Relaxed structures from a DFT study of CHC adsorbed on Pt(111)

They can include metastable forms and reference structures, such as a clean host or a free molecule. Learned potentials proposed many of the starting structures, and made any amorphous part.

A slab (C2HPt76), relaxed in rev-vdW-DF2 with the first 38 atoms held:
79
Lattice="12.1874 0 0 -6.0937 10.5546 0 0 0 22.5" pbc="T T F"
Pt 0 0 6
Pt 4.811 0.555 6
Pt 9.622 1.111 6
Pt 2.245 1.667 6
Pt 7.056 2.222 6
Pt -0.321 2.777 6
Pt 4.49 3.333 6
Pt 9.301 3.889 6
Pt 1.924 4.444 6
Pt 6.735 5 6
Pt -0.641 5.555 6
Pt 4.169 6.111 6
Pt -3.207 6.666 6
Pt 1.604 7.222 6
Pt 6.414 7.777 6
Pt -0.962 8.333 6
Pt 3.849 8.888 6
Pt -3.528 9.444 6
Pt 1.283 9.999 6
Pt 3.207 0.37 8.283
Pt 8.018 0.926 8.283
Pt 0.641 1.481 8.283
Pt 5.452 2.037 8.283
Pt 10.263 2.592 8.283
Pt 2.886 3.148 8.283
Pt 7.697 3.703 8.283
Pt 0.321 4.259 8.283
Pt 5.132 4.814 8.283
Pt -2.245 5.37 8.283
Pt 2.566 5.925 8.283
Pt 7.377 6.481 8.283
Pt 0 7.036 8.283
Pt 4.811 7.592 8.283
Pt -2.566 8.147 8.283
Pt 2.245 8.703 8.283
Pt -5.132 9.258 8.283
Pt -0.321 9.814 8.283
Pt 4.49 10.369 8.283
Pt 11.225 1.296 10.535
Pt 8.653 2.407 10.526
Pt 6.082 3.509 10.537
Pt -1.285 4.074 10.528
Pt 3.513 4.611 10.534
Pt 8.327 5.194 10.532
Pt 0.952 5.728 10.536
Pt 5.763 6.29 10.533
Pt -1.614 6.855 10.538
Pt 3.195 7.398 10.532
Pt 0.63 8.518 10.535
Pt 5.45 9.066 10.531
Pt 2.883 10.183 10.53
Pt 1.608 0.18 10.563
Pt 6.391 0.736 10.577
Pt 3.836 1.83 10.585
Pt 1.292 2.93 10.592
Pt -4.165 7.989 10.592
Pt -1.939 9.638 10.587
Pt 9.607 1.127 12.835
Pt 7.114 2.267 12.835
Pt -0.409 2.824 12.842
Pt 4.482 3.366 12.814
Pt 9.284 3.912 12.829
Pt 1.884 4.479 12.844
Pt 6.718 4.998 12.835
Pt -0.665 5.563 12.842
Pt 4.125 6.097 12.83
Pt -3.232 6.637 12.841
Pt 1.589 7.219 12.835
Pt 6.336 7.722 12.838
Pt -0.956 8.301 12.818
Pt 3.834 8.865 12.826
Pt 1.351 9.97 12.833
Pt 5.995 10.542 12.814
Pt 5.027 0.583 12.92
Pt 2.095 1.751 12.952
Pt -3.651 9.332 12.956
C 3.483 0.403 13.999
C 2.25 0.266 14.495
H 1.721 0.203 15.441

A slab (C2HPt76), relaxed in rev-vdW-DF2 with the first 38 atoms held:
79
Lattice="12.1874 0 0 -6.0937 10.5546 0 0 0 22.5" pbc="T T F"
Pt 0 0 6
Pt 4.811 0.555 6
Pt 9.622 1.111 6
Pt 2.245 1.667 6
Pt 7.056 2.222 6
Pt -0.321 2.777 6
Pt 4.49 3.333 6
Pt 9.301 3.889 6
Pt 1.924 4.444 6
Pt 6.735 5 6
Pt -0.641 5.555 6
Pt 4.169 6.111 6
Pt -3.207 6.666 6
Pt 1.604 7.222 6
Pt 6.414 7.777 6
Pt -0.962 8.333 6
Pt 3.849 8.888 6
Pt -3.528 9.444 6
Pt 1.283 9.999 6
Pt 3.207 0.37 8.283
Pt 8.018 0.926 8.283
Pt 0.641 1.481 8.283
Pt 5.452 2.037 8.283
Pt 10.263 2.592 8.283
Pt 2.886 3.148 8.283
Pt 7.697 3.703 8.283
Pt 0.321 4.259 8.283
Pt 5.132 4.814 8.283
Pt -2.245 5.37 8.283
Pt 2.566 5.925 8.283
Pt 7.377 6.481 8.283
Pt 0 7.036 8.283
Pt 4.811 7.592 8.283
Pt -2.566 8.147 8.283
Pt 2.245 8.703 8.283
Pt -5.132 9.258 8.283
Pt -0.321 9.814 8.283
Pt 4.49 10.369 8.283
Pt 1.594 0.189 10.537
Pt 6.403 0.732 10.532
Pt 3.838 1.852 10.535
Pt 8.659 2.4 10.531
Pt 6.091 3.517 10.53
Pt 8.34 5.185 10.535
Pt 5.767 6.295 10.526
Pt 3.196 7.398 10.537
Pt -4.171 7.962 10.528
Pt 0.627 8.5 10.534
Pt 5.441 9.083 10.532
Pt -1.933 9.617 10.536
Pt 2.877 10.179 10.533
Pt 11.231 1.322 10.591
Pt 1.27 2.973 10.587
Pt -1.278 4.069 10.563
Pt 3.506 4.624 10.577
Pt 0.95 5.719 10.585
Pt -1.594 6.819 10.592
Pt 4.798 0.554 12.834
Pt 9.546 1.056 12.837
Pt 2.252 1.636 12.818
Pt 7.043 2.2 12.826
Pt 4.56 3.305 12.833
Pt 9.205 3.877 12.814
Pt 6.723 5.016 12.835
Pt 4.229 6.155 12.836
Pt -3.293 6.713 12.842
Pt 1.597 7.255 12.814
Pt 6.4 7.801 12.829
Pt -1.001 8.369 12.845
Pt 3.833 8.887 12.835
Pt -3.549 9.453 12.842
Pt 1.24 9.987 12.83
Pt 6.071 10.526 12.84
Pt 2.142 4.472 12.921
Pt -0.442 2.666 12.955
Pt -0.789 5.642 12.953
C 0.596 4.295 13.997
C -0.637 4.152 14.493
H -1.167 4.09 15.438

A slab (C2HPt76), relaxed in rev-vdW-DF2 with the first 38 atoms held:
79
Lattice="12.1874 0 0 -6.0937 10.5546 0 0 0 22.5" pbc="T T F"
Pt 0 0 6
Pt 4.811 0.555 6
Pt 9.622 1.111 6
Pt 2.245 1.667 6
Pt 7.056 2.222 6
Pt -0.321 2.777 6
Pt 4.49 3.333 6
Pt 9.301 3.889 6
Pt 1.924 4.444 6
Pt 6.735 5 6
Pt -0.641 5.555 6
Pt 4.169 6.111 6
Pt -3.207 6.666 6
Pt 1.604 7.222 6
Pt 6.414 7.777 6
Pt -0.962 8.333 6
Pt 3.849 8.888 6
Pt -3.528 9.444 6
Pt 1.283 9.999 6
Pt 3.207 0.37 8.283
Pt 8.018 0.926 8.283
Pt 0.641 1.481 8.283
Pt 5.452 2.037 8.283
Pt 10.263 2.592 8.283
Pt 2.886 3.148 8.283
Pt 7.697 3.703 8.283
Pt 0.321 4.259 8.283
Pt 5.132 4.814 8.283
Pt -2.245 5.37 8.283
Pt 2.566 5.925 8.283
Pt 7.377 6.481 8.283
Pt 0 7.036 8.283
Pt 4.811 7.592 8.283
Pt -2.566 8.147 8.283
Pt 2.245 8.703 8.283
Pt -5.132 9.258 8.283
Pt -0.321 9.814 8.283
Pt 4.49 10.369 8.283
Pt 1.588 0.18 10.526
Pt 6.382 0.731 10.536
Pt 3.814 1.857 10.526
Pt 1.249 2.974 10.547
Pt 6.084 3.508 10.525
Pt -1.279 4.067 10.547
Pt 3.513 4.627 10.532
Pt 8.351 5.149 10.537
Pt 5.782 6.28 10.535
Pt -1.59 6.837 10.534
Pt -4.149 7.94 10.53
Pt 5.476 9.053 10.524
Pt -1.928 9.62 10.538
Pt 11.18 1.273 10.589
Pt 8.663 2.349 10.591
Pt 0.983 5.787 10.604
Pt 3.206 7.403 10.568
Pt 0.655 8.511 10.572
Pt 2.885 10.162 10.594
Pt 4.678 0.603 12.828
Pt 2.183 1.669 12.833
Pt 6.984 2.296 12.831
Pt 4.441 3.325 12.837
Pt 9.298 3.835 12.836
Pt 1.912 4.437 12.841
Pt 6.766 4.979 12.834
Pt -0.629 5.53 12.843
Pt 4.218 6.021 12.825
Pt -3.167 6.62 12.83
Pt 6.525 7.703 12.835
Pt -1.011 8.308 12.821
Pt 4.085 8.773 12.829
Pt -3.533 9.426 12.834
Pt 1.051 10.156 12.846
Pt -6.044 10.539 12.838
Pt -0.378 2.732 12.851
Pt 9.581 0.953 13.104
Pt 1.611 7.215 13.069
C 2.415 8.863 13.876
C 2.435 10.175 14.387
H 2.282 10.524 15.413

A slab (C2HPt76), relaxed in rev-vdW-DF2 with the first 38 atoms held:
79
Lattice="12.1874 0 0 -6.0937 10.5546 0 0 0 22.5" pbc="T T F"
Pt 0 0 6
Pt 4.811 0.555 6
Pt 9.622 1.111 6
Pt 2.245 1.667 6
Pt 7.056 2.222 6
Pt -0.321 2.777 6
Pt 4.49 3.333 6
Pt 9.301 3.889 6
Pt 1.924 4.444 6
Pt 6.735 5 6
Pt -0.641 5.555 6
Pt 4.169 6.111 6
Pt -3.207 6.666 6
Pt 1.604 7.222 6
Pt 6.414 7.777 6
Pt -0.962 8.333 6
Pt 3.849 8.888 6
Pt -3.528 9.444 6
Pt 1.283 9.999 6
Pt 3.207 0.37 8.283
Pt 8.018 0.926 8.283
Pt 0.641 1.481 8.283
Pt 5.452 2.037 8.283
Pt 10.263 2.592 8.283
Pt 2.886 3.148 8.283
Pt 7.697 3.703 8.283
Pt 0.321 4.259 8.283
Pt 5.132 4.814 8.283
Pt -2.245 5.37 8.283
Pt 2.566 5.925 8.283
Pt 7.377 6.481 8.283
Pt 0 7.036 8.283
Pt 4.811 7.592 8.283
Pt -2.566 8.147 8.283
Pt 2.245 8.703 8.283
Pt -5.132 9.258 8.283
Pt -0.321 9.814 8.283
Pt 4.49 10.369 8.283
Pt 11.235 1.296 10.54
Pt 8.654 2.399 10.53
Pt 6.089 3.509 10.535
Pt -1.282 4.072 10.527
Pt 3.525 4.621 10.537
Pt 8.336 5.185 10.53
Pt 0.96 5.739 10.531
Pt 5.778 6.296 10.535
Pt -1.607 6.852 10.537
Pt 3.211 7.407 10.533
Pt 0.643 8.522 10.534
Pt 5.465 9.075 10.535
Pt 2.89 10.184 10.534
Pt 1.623 0.192 10.594
Pt 6.391 0.735 10.57
Pt 3.84 1.838 10.592
Pt 1.298 2.942 10.597
Pt -4.158 7.982 10.566
Pt -1.928 9.635 10.57
Pt 9.62 1.123 12.838
Pt 7.085 2.237 12.837
Pt -0.404 2.83 12.84
Pt 4.511 3.373 12.815
Pt 9.285 3.888 12.832
Pt 1.91 4.545 12.838
Pt 6.737 4.998 12.831
Pt -0.649 5.561 12.839
Pt 4.172 6.131 12.831
Pt -3.205 6.61 12.838
Pt 1.625 7.248 12.835
Pt 6.399 7.755 12.835
Pt -0.912 8.281 12.823
Pt 3.865 8.89 12.832
Pt 1.347 9.989 12.84
Pt 6.064 10.55 12.82
Pt 4.953 0.535 12.93
Pt -3.537 9.303 12.923
Pt 2.105 1.866 12.994
C 3.32 0.248 14.012
C 2.55 1.055 14.754
H 2.234 1.225 15.78

A slab (C2HPt76), relaxed in rev-vdW-DF2 with the first 38 atoms held:
79
Lattice="12.1874 0 0 -6.0937 10.5546 0 0 0 22.5" pbc="T T F"
Pt 0 0 6
Pt 4.811 0.555 6
Pt 9.622 1.111 6
Pt 2.245 1.667 6
Pt 7.056 2.222 6
Pt -0.321 2.777 6
Pt 4.49 3.333 6
Pt 9.301 3.889 6
Pt 1.924 4.444 6
Pt 6.735 5 6
Pt -0.641 5.555 6
Pt 4.169 6.111 6
Pt -3.207 6.666 6
Pt 1.604 7.222 6
Pt 6.414 7.777 6
Pt -0.962 8.333 6
Pt 3.849 8.888 6
Pt -3.528 9.444 6
Pt 1.283 9.999 6
Pt 3.207 0.37 8.283
Pt 8.018 0.926 8.283
Pt 0.641 1.481 8.283
Pt 5.452 2.037 8.283
Pt 10.263 2.592 8.283
Pt 2.886 3.148 8.283
Pt 7.697 3.703 8.283
Pt 0.321 4.259 8.283
Pt 5.132 4.814 8.283
Pt -2.245 5.37 8.283
Pt 2.566 5.925 8.283
Pt 7.377 6.481 8.283
Pt 0 7.036 8.283
Pt 4.811 7.592 8.283
Pt -2.566 8.147 8.283
Pt 2.245 8.703 8.283
Pt -5.132 9.258 8.283
Pt -0.321 9.814 8.283
Pt 4.49 10.369 8.283
Pt 6.393 0.75 10.525
Pt 3.828 1.877 10.547
Pt 8.662 2.389 10.528
Pt 1.291 2.958 10.541
Pt 6.089 3.519 10.534
Pt -1.266 4.034 10.541
Pt 8.354 5.165 10.537
Pt 0.974 5.724 10.532
Pt -1.581 6.83 10.531
Pt -4.136 7.945 10.523
Pt 0.641 8.512 10.539
Pt -1.927 9.634 10.526
Pt 2.867 10.165 10.55
Pt 1.575 0.169 10.582
Pt 11.237 1.237 10.589
Pt 3.553 4.68 10.608
Pt 5.775 6.289 10.559
Pt 3.22 7.393 10.567
Pt 5.457 9.056 10.589
Pt 4.766 0.591 12.83
Pt 9.572 1.153 12.84
Pt 2.218 1.651 12.842
Pt 7.027 2.231 12.837
Pt -0.31 2.71 12.839
Pt 4.495 3.374 12.847
Pt 9.337 3.856 12.834
Pt 1.94 4.431 12.841
Pt 6.796 4.932 12.838
Pt -0.605 5.506 12.829
Pt -3.088 6.593 12.847
Pt 1.527 7.188 12.822
Pt 6.632 7.638 12.806
Pt -0.969 8.325 12.833
Pt 3.605 8.972 12.847
Pt -3.46 9.449 12.824
Pt 1.16 10.061 12.829
Pt 4.21 6.178 13.09
Pt 6.065 10.463 13.121
C 5.435 8.731 13.912
C 4.463 7.822 14.379
H 4.077 7.703 15.396
